Relaxed surfaces of AsF5 (R32)

Miller indices refer to the conventional cell with roughly a = 5.0 Å, c = 12.2 Å. A slab's termination, or an adsorbate's site, needn't be the most stable one. Unless it was free, the lattice is the bulk crystal's, which may come from another functional.

A (10-11) slab (4 As and 20 F atoms), relaxed in r2SCAN+rVV10:
24
Lattice="5.0179 0 0 -2.5218 4.3381 0 0 0 28.8959" pbc="T T F"
F 1.674 3.924 6.9
F -1.122 3.527 7.709
As 0.017 0 8.297
F 0.858 1.459 8.285
F 3.65 0.792 8.905
F 2.527 3.349 9.661
F 1.65 0.956 11.024
F 3.881 0.625 11.839
As 2.49 1.437 12.402
F -1.682 2.893 12.396
F 1.099 2.246 12.969
F 2.484 0.467 13.779
F -0.87 2.397 15.116
F 1.364 2.093 15.927
F 3.32 0.015 16.499
As -0.035 2.89 16.494
F -1.436 3.684 17.057
F -0.029 1.921 17.872
F 1.599 3.883 19.235
F -1.176 3.568 19.991
As 4.984 0.029 20.599
F 0.805 1.49 20.611
F 3.588 0.818 21.187
F 2.526 3.434 21.996

A (01-12) slab (4 As and 20 F atoms), relaxed in r2SCAN+rVV10:
24
Lattice="5.0179 0 0 0 5.0049 0 0 0 26.8953" pbc="T T F"
F 4.206 0.839 6.943
F 1.427 4.99 7.163
As 0.023 0 8.134
F 4.997 3.319 8.079
F 3.658 0 9.134
F 0.87 0.837 9.327
F 1.661 3.343 10.473
F 3.895 2.501 10.691
F 2.499 0.823 11.683
As 2.499 2.507 11.672
F 1.102 2.513 12.652
F 3.338 3.354 12.861
F 4.15 0.851 14.034
F 1.368 0.011 14.243
As 4.989 0.004 15.223
F 4.989 3.325 15.212
F 3.593 5.003 16.205
F 0.809 0.841 16.422
F 1.6 3.339 17.568
F 3.83 2.502 17.761
F 2.491 0.817 18.816
As 2.447 2.502 18.761
F 1.044 2.488 19.732
F 3.282 3.341 19.953

A (0001) slab (4 As and 20 F atoms), relaxed in r2SCAN+rVV10:
24
Lattice="5.0049 0 0 -2.5025 4.3344 0 0 0 29.5998" pbc="T T F"
F 0 0 6.952
As 0 0 8.654
F 3.32 0.034 8.656
F 0.872 1.442 8.656
F 3.315 2.858 8.656
F 0 0 10.36
F 0 2.89 11.037
F 3.347 0.012 12.744
F 0.84 1.43 12.744
As 0 2.89 12.744
F 3.321 2.892 12.744
F 0 2.89 14.45
F 2.502 1.445 15.15
F 0.819 1.442 16.856
As 2.502 1.445 16.856
F -1.663 2.904 16.856
F 0.844 4.322 16.856
F 2.502 1.445 18.563
F 0 0 19.24
As 0 0 20.946
F 0.813 1.476 20.943
F -1.63 2.892 20.943
F 0.818 4.3 20.943
F 0 0 22.648

A (11-23) slab (5 As and 25 F atoms), relaxed in r2SCAN+rVV10 with the first 12 atoms held:
30
Lattice="5.0179 0 0 -2.5218 8.3017 0 0 0 24.7517" pbc="T T F"
As 2.496 3.776 10.514
F 2.496 2.253 11.233
F 3.336 5.046 11.233
F -0.866 7.804 11.213
F 1.101 4.195 11.403
F 1.369 7.132 11.762
As -0.026 7.551 12.65
F -0.866 3.278 13.349
F 3.336 0.52 13.369
F -0.026 6.028 13.369
F -1.421 7.971 13.539
F 1.369 2.606 13.898
F 4.236 0.368 6.966
F -1.093 7.88 7.517
As 0.031 0.019 8.394
F 2.452 6.754 9.017
F 0.887 1.274 9.121
F 1.665 4.038 9.076
F 3.672 0.431 9.312
F 3.894 3.356 9.627
As -0.027 3.021 14.788
F 0.003 1.511 15.537
F 0.812 4.276 15.532
F 1.636 7.032 15.489
F 3.587 3.423 15.67
F -1.148 6.372 16.017
As 2.491 6.81 16.925
F -1.681 8.086 17.619
F 2.527 5.32 17.705
F 1.096 7.243 17.809

A (20-25) slab (7 As and 35 F atoms), relaxed in r2SCAN+rVV10:
42
Lattice="5.0049 0 0 -2.5025 10.9317 0 0 0 25.8946" pbc="T T F"
F 0.01 7.935 6.942
F -0.744 10.22 6.94
F 1.708 9.217 8.05
As 0.023 9.225 8.056
F 0.019 1.056 8.562
F 4.219 3.318 8.562
F -0.857 8.274 9.138
F 0.029 10.489 9.203
As -0.002 2.343 9.685
F 1.682 2.366 9.697
F 2.488 5.141 10.125
F 1.662 7.38 10.229
F 4.148 1.372 10.766
F -0.033 3.614 10.824
F -0.828 6.37 11.312
As 2.494 6.378 11.3
F 1.632 0.423 11.841
F -0.031 9.11 11.837
F 1.664 5.376 12.367
F 2.485 7.628 12.461
As -0.03 10.404 12.948
F 1.654 10.404 12.949
F -0.022 2.252 13.434
F -0.84 4.506 13.524
F 2.471 0.767 14.06
F -0.871 9.453 14.055
As -0.012 3.504 14.593
F 1.672 3.51 14.58
F 2.466 6.266 15.072
F 1.642 8.508 15.135
F 4.158 2.506 15.666
F -0.015 4.743 15.766
F -0.825 7.513 16.204
As 2.495 7.535 16.215
F 1.635 1.605 16.747
F 0.011 10.318 16.698
F 1.711 6.557 17.335
F 2.513 8.819 17.34
As 2.514 0.66 17.835
F 4.2 0.66 17.837
F 2.51 1.959 18.938
F -0.758 10.61 18.96

A (21-31) slab (7 As and 35 F atoms), relaxed in r2SCAN+rVV10 with the first 17 atoms held:
42
Lattice="5.0179 0 0 2.5477 10.9213 0 0 0 26.3555" pbc="T T F"
F 4.204 7.866 11.296
F 1.127 1.919 11.602
As 2.522 2.876 11.827
F 2.548 10.16 11.812
F 3.917 3.832 12.052
F 3.362 1.522 12.373
F 1.682 3.844 12.92
F 6.17 8.818 13.226
F 5.044 6.138 13.436
As 2.548 9.774 13.451
F 3.943 10.731 13.676
F 3.387 8.421 13.997
F 6.726 10.742 14.544
F 3.649 4.795 14.85
F 2.522 2.115 15.06
As 5.044 5.752 15.075
F 6.439 6.708 15.3
F 5.048 0.362 6.937
F 6.199 9.929 8.341
F 5.114 7.228 8.562
As 2.568 10.896 8.574
F 1.409 0.937 8.815
F 3.421 9.54 9.096
F 4.177 0.952 9.641
F 3.651 5.956 9.969
F 2.526 3.256 10.189
As 5.054 6.897 10.21
F 6.44 7.861 10.46
F 5.888 5.538 10.749
F 5.876 4.404 15.647
F 4.211 6.703 16.187
F 1.125 0.764 16.447
As 2.514 1.722 16.699
F 2.546 9.003 16.698
F 3.9 2.693 16.926
F 3.356 0.375 17.256
F 1.684 2.639 17.838
F 6.18 7.653 18.102
As 2.547 8.624 18.341
F 3.93 9.605 18.55
F 3.388 7.292 18.929
F 6.729 9.558 19.463

A (02-21) slab (5 As and 25 F atoms), relaxed in r2SCAN+rVV10:
30
Lattice="5.0049 0 0 -2.5025 8.3309 0 0 0 25.29" pbc="T T F"
F 0.798 0.218 6.905
F 2.468 6.638 8.099
F 3.303 0.015 8.312
As 2.487 8.324 8.361
F 0.002 1.676 8.639
F 3.332 4.037 9.066
F -1.677 8.084 9.8
F 2.511 2.099 10.229
F 0.837 3.799 10.477
As 2.522 3.783 10.514
F 2.531 5.46 10.834
F 0.849 7.835 11.204
F 3.37 3.52 11.947
F 0.019 5.9 12.346
F -1.67 7.579 12.645
As 0.014 7.579 12.645
F 2.521 0.928 12.944
F 0.868 3.308 13.343
F 0.849 7.323 14.086
F 0.028 1.368 14.456
As 0.019 3.045 14.776
F 3.34 3.028 14.813
F 0.008 4.729 15.061
F -1.677 7.074 15.49
F 0.83 2.79 16.224
F 2.504 5.151 16.651
As 2.487 6.834 16.929
F 0.801 6.812 16.978
F -0.035 0.189 17.191
F -1.705 6.61 18.385

A (11-26) slab (7 As and 35 F atoms), relaxed in r2SCAN+rVV10 with the first 18 atoms held:
42
Lattice="7.0872 0 0 3.5527 7.9155 0 0 0 26.0376" pbc="T T F"
F 6.063 1.125 11.166
As 7.051 6.313 11.432
F 4.486 3.585 11.699
F 2.309 2.613 11.951
F 8.24 5.247 11.966
F 7.051 7.91 11.966
F 6.063 5.872 12.752
As 3.498 3.144 13.019
F 0.933 0.417 13.285
F 9.396 7.36 13.538
F 4.687 2.078 13.553
F 3.498 4.741 13.553
F 2.51 2.703 14.339
As 10.585 7.891 14.605
F 8.02 5.163 14.872
F 7.032 1.573 15.139
F 5.843 4.191 15.124
F 4.687 6.825 15.139
F 9.121 5.531 7.774
F 4.084 6.678 8.238
F 7.881 1.94 8.393
F 4.539 4.302 8.368
F 5.736 0.966 8.805
As 3.285 5.302 8.872
F 2.457 3.972 9.545
As 6.977 1.551 9.782
F 8.004 6.776 10.092
F 6.922 3.17 10.236
F 1.17 0.611 10.35
F 5.907 5.718 10.357
F 3.356 6.007 10.404
F 9.604 7.446 15.928
As 7.026 4.737 16.192
F 4.463 2.007 16.445
F 2.311 1.002 16.685
F 7.04 6.336 16.721
F 8.226 3.7 16.762
F 6.03 4.311 17.509
As 3.471 1.579 17.77
F 3.452 3.179 18.286
F 4.683 0.579 18.365
F 2.451 1.135 19.062

A (10-14) slab (5 As and 25 F atoms), relaxed in r2SCAN+rVV10:
30
Lattice="5.0049 0 0 0 7.0872 0 0 0 26.6986" pbc="T T F"
F 0.114 6.106 6.969
F 4.252 1.22 7.417
As 0.024 0.042 8.328
F 1.707 0.092 8.402
F 4.142 5.945 9.14
F 2.492 2.689 9.386
F 4.942 1.034 9.715
F 1.654 4.837 10.007
As 2.485 3.615 10.819
F 4.169 3.609 10.842
F 1.654 2.388 11.617
F 4.975 6.174 11.944
F 2.463 4.558 12.241
F 4.147 1.26 12.52
F 1.659 0.055 13.349
As 4.98 0.055 13.349
F 4.147 5.936 14.179
F 2.463 2.639 14.458
F 4.975 1.023 14.755
F 1.654 4.809 15.082
As 2.485 3.582 15.88
F 4.169 3.588 15.857
F 1.654 2.359 16.691
F 4.942 6.163 16.983
F 2.492 4.507 17.312
F 4.142 1.252 17.558
F 1.707 0.018 18.297
As 0.024 0.068 18.37
F 4.252 5.977 19.281
F 0.114 1.091 19.73

A (11-20) slab (5 As and 25 F atoms), relaxed in r2SCAN+rVV10 with the first 12 atoms held:
30
Lattice="5.0179 0 0 0.0258 7.0871 0 0 0 26.4158" pbc="T T F"
F 1.127 2.561 11.126
As 2.522 3.544 11.126
F 3.917 4.526 11.126
F 0 0 11.945
F 3.362 2.351 11.968
F 1.682 4.736 11.968
As 0 0 13.629
F 1.395 0.983 13.629
F 3.649 6.104 13.629
F 2.522 3.544 14.447
F 4.178 1.192 14.471
F 0.866 5.895 14.471
F 0 0 6.934
As 0 0 8.618
F 1.385 0.997 8.619
F 3.659 6.09 8.619
F 4.159 1.194 9.438
F 2.522 3.544 9.445
F 0.884 5.894 9.438
F 1.132 2.554 16.12
As 2.522 3.544 16.133
F 3.912 4.533 16.12
F 0 0 16.969
F 3.358 2.371 17.004
F 1.685 4.717 17.004
F 1.383 1.002 18.64
F 3.661 6.085 18.64
As 0 0 18.656
F 4.179 1.164 19.532
F 0.865 5.923 19.532

A (10-17) slab (7 As and 35 F atoms), relaxed in r2SCAN+rVV10:
42
Lattice="5.0049 0 0 -2.5025 10.9139 0 0 0 26.8178" pbc="T T F"
F 0.117 3.957 6.965
F -0.747 6 7.897
As 0.024 4.644 8.521
F 1.707 4.669 8.614
F 0.061 10.884 8.566
F 4.148 3.304 9.046
F 1.671 1.967 9.549
As 2.498 0.622 10.138
F -0.069 5.301 10.095
F 2.51 6.984 10.145
F 4.182 0.624 10.206
F -0.873 10.19 10.661
F 1.643 8.906 11.268
F 2.438 1.275 11.713
F -0.008 2.909 11.801
F -0.836 7.535 11.794
As 2.486 7.531 11.76
F 1.664 6.14 12.23
F -0.842 4.863 12.909
As -0.007 3.488 13.406
F 1.677 3.491 13.409
F 2.449 8.099 13.37
F -0.046 9.807 13.448
F 4.166 2.111 13.901
F 1.666 0.844 14.598
F -0.014 4.068 15.011
F 1.668 10.361 15.034
F 2.433 5.718 15.103
As -0.015 10.364 15.062
F -0.858 8.985 15.542
F 1.63 7.71 16.174
F -0.827 6.355 16.614
F -0.079 1.673 16.722
As 2.494 6.356 16.684
F 0.001 10.9 16.68
F 1.664 5.007 17.259
F 4.138 3.676 17.76
F 1.699 2.314 18.197
As 0.016 2.34 18.292
F 2.561 6.991 18.263
F 4.252 0.988 18.926
F 0.11 3.037 19.843
